Relaxed point defects in PtS (P42/mmc)

Each is one defect in a periodic cell, named by the atoms that it adds and removes. Nearby atoms may have rearranged, and its site needn't be the most stable one. Unless it was free, the lattice is the bulk crystal's, which may come from another functional.

P in place of one S atom (PPt24S23, charge +1), relaxed in r2SCAN:
48
Lattice="-3.4953 6.9905 -6.1119 -3.4953 -6.9905 -6.1119 -10.4858 0 0" pbc="T T T"
S -13.992 0.001 -10.687
S -10.491 -0.003 -10.7
P -6.98 0.004 -10.519
Pt -8.737 -3.46 -9.173
Pt -5.24 -3.468 -9.156
Pt -12.237 -0.016 -9.163
Pt -8.734 0.004 -9.159
Pt -8.736 3.441 -9.173
Pt -5.24 3.46 -9.156
Pt -5.242 0.016 -9.136
S -13.972 -3.534 -7.626
S -10.483 -3.506 -7.644
S -6.993 -3.493 -7.639
S -13.926 -0.001 -7.58
S -10.528 0.002 -7.622
S -6.994 0 -7.611
S -13.968 3.535 -7.626
S -10.483 3.511 -7.642
S -6.993 3.478 -7.636
Pt -13.949 -5.469 -6.137
Pt -10.481 -5.249 -6.116
Pt -7.005 -5.248 -6.122
Pt -13.951 -1.801 -6.09
Pt -10.517 -1.759 -6.119
Pt -6.985 -1.757 -6.106
Pt -7 1.75 -6.1
Pt -13.945 1.8 -6.092
Pt -10.518 1.758 -6.117
Pt -10.491 5.248 -6.112
Pt -7 5.243 -6.121
Pt -13.979 5.464 -6.135
S -3.486 -3.607 -4.597
S -10.491 -3.504 -4.586
S -6.995 -3.515 -4.588
S -10.501 0 -4.629
S -6.971 -0.008 -4.593
S -3.509 0.001 -4.6
S -10.491 3.504 -4.584
S -6.995 3.511 -4.584
S -3.488 3.599 -4.597
Pt -8.738 -3.467 -3.054
Pt -12.245 0.021 -3.093
Pt -8.729 -0.021 -3.102
Pt -5.241 -0.001 -3.062
Pt -8.738 3.481 -3.053
S -10.481 -0.003 -1.684
S -6.99 -0.003 -1.538
S -3.495 -0.002 -1.537

P in place of one S atom (PPt46S45, charge -1), relaxed in r2SCAN:
92
Lattice="-6.9905 -10.4858 0 -10.4858 3.4953 6.1119 -3.4953 -3.4953 -12.2239" pbc="T T T"
Pt -6.991 -8.739 -12.221
S -10.484 -10.49 -10.691
S -6.991 -6.988 -10.695
P -3.495 -3.495 -10.697
Pt -12.234 -10.493 -9.162
Pt -8.737 -10.486 -9.158
Pt -12.235 -6.993 -9.163
Pt -8.739 -6.989 -9.166
Pt -8.738 -3.5 -9.172
Pt -5.226 -3.494 -9.202
S -3.495 -3.495 -7.672
S -17.474 -10.486 -7.633
S -13.986 -10.489 -7.635
S -10.485 -10.489 -7.638
S -13.983 -6.994 -7.635
S -10.485 -6.995 -7.636
S -6.996 -6.992 -7.634
S -10.482 -3.504 -7.64
S -7.019 -3.494 -7.622
Pt -17.478 -8.736 -6.112
Pt -13.982 -8.738 -6.11
Pt -10.489 -8.742 -6.109
Pt -6.989 -8.737 -6.102
Pt -13.985 -5.247 -6.109
Pt -10.483 -5.246 -6.109
Pt -7.023 -5.24 -6.107
Pt -3.497 -1.752 -6.121
Pt -13.982 -1.733 -6.08
Pt -10.481 -1.749 -6.112
Pt -7.018 -1.747 -6.104
S -17.479 -10.483 -4.583
S -13.979 -10.481 -4.584
S -10.478 -10.492 -4.583
S -17.479 -6.99 -4.58
S -13.983 -6.99 -4.579
S -10.49 -6.994 -4.582
S -6.992 -6.98 -4.585
S -13.983 -3.49 -4.582
S -10.488 -3.495 -4.582
S -7.003 -3.493 -4.583
S -3.499 -3.497 -4.599
Pt -12.227 -10.48 -3.056
Pt -15.729 -6.988 -3.05
Pt -12.235 -6.987 -3.052
Pt -8.736 -6.965 -3.061
Pt -5.242 -6.958 -3.066
Pt -15.729 -3.496 -3.051
Pt -12.233 -3.493 -3.052
Pt -8.739 -3.501 -3.051
Pt -5.244 -3.503 -3.063
Pt -12.248 0.004 -3.087
Pt -8.731 0.01 -3.054
Pt -8.731 -10.483 -3.043
S -17.468 -6.996 -1.515
S -13.98 -6.99 -1.523
S -10.482 -6.987 -1.528
S -6.987 -6.963 -1.545
S -13.979 -3.5 -1.529
S -10.481 -3.501 -1.522
S -6.986 -3.5 -1.525
S -3.49 -3.508 -1.536
S -10.453 0 -1.505
S -6.983 0.002 -1.528
S -3.491 -0.004 -1.527
Pt -6.985 -8.753 0.035
Pt -17.441 -8.742 0.018
Pt -13.983 -8.736 0.003
Pt -10.482 -8.742 -0.004
Pt -13.979 -5.24 0.003
Pt -10.486 -5.248 0.005
Pt -6.986 -5.241 0.005
Pt -10.455 -1.752 0.005
Pt -3.491 -1.751 -0.007
Pt -13.979 -1.744 -0.017
Pt -6.988 -1.746 -0.003
S -17.474 -6.986 1.543
S -13.989 -6.986 1.534
S -10.487 -6.995 1.53
S -13.979 -3.485 1.521
S -10.486 -3.5 1.531
S -6.992 -3.492 1.532
S -10.473 -0.013 1.528
S -6.988 0 1.524
S -3.49 -0.003 1.523
Pt -12.231 -0.037 3.04
Pt -15.731 -6.988 3.072
Pt -12.236 -6.993 3.058
Pt -12.233 -3.494 3.056
Pt -8.735 -0.036 3.052
S -17.473 -6.99 4.619
S -13.983 -3.489 4.583
S -10.486 -0.034 4.564

P in place of one S atom (PPt46S45, atomic moments summing to 1 μB), relaxed in r2SCAN:
92
Lattice="-6.9905 -10.4858 0 -10.4858 3.4953 6.1119 -3.4953 -3.4953 -12.2239" pbc="T T T"
S -10.484 -10.489 -10.693
S -6.99 -6.985 -10.695
P -3.493 -3.492 -10.686
Pt -12.233 -10.493 -9.163
Pt -8.737 -10.489 -9.161
Pt -12.235 -6.993 -9.163
Pt -8.738 -6.993 -9.167
Pt -8.739 -3.502 -9.173
Pt -5.227 -3.494 -9.201
S -3.495 -3.494 -7.671
S -17.475 -10.482 -7.638
S -13.986 -10.486 -7.639
S -10.484 -10.485 -7.641
S -13.983 -6.99 -7.637
S -10.484 -6.99 -7.638
S -6.996 -6.988 -7.637
S -10.481 -3.504 -7.642
S -7.02 -3.492 -7.624
Pt -17.486 -8.734 -6.113
Pt -13.986 -8.734 -6.111
Pt -10.49 -8.738 -6.111
Pt -6.99 -8.733 -6.104
Pt -13.982 -5.244 -6.108
Pt -10.48 -5.244 -6.108
Pt -7.019 -5.238 -6.109
Pt -13.983 -1.723 -6.083
Pt -10.481 -1.745 -6.114
Pt -7.019 -1.744 -6.106
Pt -3.493 -1.749 -6.123
S -17.479 -10.481 -4.581
S -13.978 -10.478 -4.584
S -10.48 -10.489 -4.585
S -17.479 -6.985 -4.58
S -13.982 -6.986 -4.578
S -10.488 -6.992 -4.581
S -6.991 -6.977 -4.585
S -13.981 -3.484 -4.583
S -10.486 -3.493 -4.581
S -7.002 -3.491 -4.582
S -3.495 -3.494 -4.597
Pt -12.227 -10.482 -3.057
Pt -8.733 -10.481 -3.05
Pt -15.729 -6.991 -3.052
Pt -12.233 -6.99 -3.053
Pt -8.734 -6.961 -3.062
Pt -5.241 -6.957 -3.066
Pt -15.728 -3.495 -3.053
Pt -12.232 -3.496 -3.053
Pt -8.736 -3.503 -3.052
Pt -5.243 -3.501 -3.065
Pt -12.245 0.004 -3.083
Pt -8.729 0.01 -3.055
S -17.469 -6.992 -1.518
S -13.981 -6.986 -1.526
S -10.48 -6.983 -1.531
S -6.986 -6.961 -1.546
S -13.978 -3.495 -1.531
S -10.479 -3.498 -1.525
S -6.984 -3.499 -1.528
S -3.488 -3.507 -1.539
S -10.449 0.001 -1.507
S -6.981 0.004 -1.531
S -3.488 -0.001 -1.531
Pt -6.983 -8.758 0.031
Pt -17.445 -8.74 0.016
Pt -13.987 -8.735 0.001
Pt -10.479 -8.739 -0.004
Pt -13.982 -5.236 0
Pt -10.486 -5.244 0.003
Pt -6.987 -5.238 0.005
Pt -3.495 -5.241 0.002
Pt -13.978 -1.742 -0.015
Pt -10.449 -1.75 0.005
Pt -6.985 -1.745 -0.004
Pt -3.485 -1.748 -0.009
S -17.474 -6.983 1.54
S -13.987 -6.982 1.531
S -10.485 -6.99 1.53
S -13.979 -3.483 1.523
S -10.485 -3.497 1.532
S -6.993 -3.49 1.533
S -10.47 -0.011 1.529
S -6.988 0.002 1.524
S -3.489 -0.001 1.525
Pt -12.228 -0.031 3.041
Pt -15.729 -6.982 3.067
Pt -12.235 -6.989 3.056
Pt -12.233 -3.49 3.055
Pt -8.733 -0.036 3.053
S -17.473 -6.988 4.605
S -13.983 -3.486 4.581
S -10.483 -0.032 4.564

One Pt vacancy (Pt31S32), relaxed in r2SCAN:
63
Lattice="6.9905 6.9905 -6.1119 6.9905 -6.9905 -6.1119 -6.9905 -6.9905 -6.1119" pbc="T T T"
S 6.991 -6.93 -16.756
Pt 5.245 -7.015 -15.265
S 3.482 -6.995 -13.749
S 3.482 -3.491 -13.749
S 6.991 -3.487 -13.744
Pt 3.487 -8.74 -12.224
Pt 3.47 -5.243 -12.224
Pt 6.991 -5.243 -12.224
Pt 3.487 -1.746 -12.224
Pt 6.991 -1.744 -12.224
Pt 10.494 -1.746 -12.224
S 0 -7.034 -10.715
S 3.482 -6.995 -10.699
S 0 -3.452 -10.715
S 3.482 -3.491 -10.699
S 6.991 -3.487 -10.703
S 3.494 0 -10.693
S 6.991 0.001 -10.693
S 10.487 0 -10.693
S 0 -10.546 -10.644
Pt -1.745 -10.462 -9.153
Pt 1.745 -10.462 -9.153
Pt -1.745 -7.006 -9.172
Pt 1.745 -7.006 -9.172
Pt 5.245 -7.015 -9.183
Pt -1.745 -3.48 -9.172
Pt 1.745 -3.48 -9.172
Pt 5.245 -3.471 -9.183
Pt 8.736 -3.471 -9.183
Pt 1.745 -0.024 -9.153
Pt 5.246 -0.016 -9.164
Pt 8.735 -0.016 -9.164
S 6.991 -6.93 -7.692
S 6.991 -3.556 -7.692
S -3.496 -6.99 -7.643
S 0 -6.99 -7.643
S 3.496 -6.99 -7.643
S -3.496 -3.496 -7.643
S 0 -3.496 -7.643
S 3.496 -3.496 -7.643
S 0 -0.008 -7.632
S 3.508 -0.004 -7.637
S 6.991 -0.044 -7.62
S 3.508 3.5 -7.637
S 6.991 3.539 -7.62
Pt -3.472 -5.243 -6.112
Pt 0 -5.243 -6.112
Pt 3.472 -5.243 -6.112
Pt 6.991 -1.883 -6.112
Pt 0 -1.752 -6.112
Pt 3.503 -1.75 -6.112
Pt 3.52 1.748 -6.112
Pt 6.991 1.748 -6.112
Pt 6.991 5.378 -6.112
S -3.496 -3.496 -4.581
S 0 -3.496 -4.581
S 3.496 -3.496 -4.581
S 0 -0.008 -4.592
S 3.508 -0.004 -4.587
S 3.508 3.5 -4.587
Pt -1.745 -3.48 -3.052
Pt 1.745 -3.48 -3.052
Pt 1.745 -0.024 -3.071
